Relaxed crystal structures

CsYZnSe3 (Cmcm), relaxed in PBE:
{"group": "Cmcm", "cell": {"a": 4.181, "b": 16.277, "c": 11.02}, "sites": [["Cs", "4c", 0, 0.256, 0.25], ["Y", "4a", 0, 0, 0], ["Zn", "4c", 0, 0.5367, 0.25], ["Se", "4c", 0, 0.944, 0.25], ["Se", "8f", 0, 0.3849, 0.56]]}

ZnAl2Se4 (Fd-3m), relaxed in PBE:
{"group": "Fd-3m", "origin": 2, "cell": {"a": 10.689}, "sites": [["Zn", "8a", 0.125, 0.125, 0.125], ["Al", "16d", 0.5, 0.5, 0.5], ["Se", "32e", 0.2594, 0.2594, 0.2594]]}

Cu2ZnSiS4 (Pmn21), relaxed in PBE:
{"group": "Pmn2_1", "cell": {"a": 7.387, "b": 6.464, "c": 6.163}, "sites": [["Cu", "4b", 0.252, 0.3275, 0], ["Zn", "2a", 0, 0.849, -0.0087], ["Si", "2a", 0, 0.1704, 0.4899], ["S", "2a", 0, 0.8551, 0.3751], ["S", "2a", 0, 0.1814, 0.8413], ["S", "4b", 0.2368, 0.3345, 0.3716]]}

CuZn2BS4 (I-42m), relaxed in PBE:
{"group": "I-42m", "cell": {"a": 5.212, "c": 10.08}, "sites": [["B", "2a", 0, 0, 0], ["Cu", "2b", 0, 0, 0.5], ["Zn", "4d", 0, 0.5, 0.25], ["S", "8i", 0.2189, 0.2189, 0.1097]]}

Cu2ZnB2S5 (C2221), relaxed in PBE:
{"group": "C222_1", "cell": {"a": 5.003, "b": 23.788, "c": 5.163}, "sites": [["Cu", "4b", 0, 0.047, 0.25], ["Cu", "4b", 0, 0.6424, 0.25], ["B", "4b", 0, 0.4527, 0.25], ["B", "4b", 0, 0.8587, 0.25], ["Zn", "4b", 0, 0.2543, 0.25], ["S", "4a", 0.3054, 0, 0], ["S", "8c", 0.2468, 0.0939, 0.5518], ["S", "8c", 0.2081, 0.1889, 0.9803]]}

ZnB2S4 (I-4), relaxed in PBE:
{"group": "I-4", "cell": {"a": 5.066, "c": 8.693}, "sites": [["Zn", "2a", 0, 0, 0], ["B", "2b", 0, 0, 0.5], ["B", "2c", 0, 0.5, 0.25], ["S", "8g", 0.2628, 0.3033, 0.1343]]}

BeZnB6 (R-3m), relaxed in PBE:
{"group": "R-3m", "cell": {"a": 6.382, "c": 12.349}, "sites": [["B", "18h", 0.8553, 0.1447, 0.1025], ["B", "18h", 0.8561, 0.1439, 0.9671], ["Zn", "6c", 0, 0, 0.3974], ["Be", "6c", 0, 0, 0.2029]]}
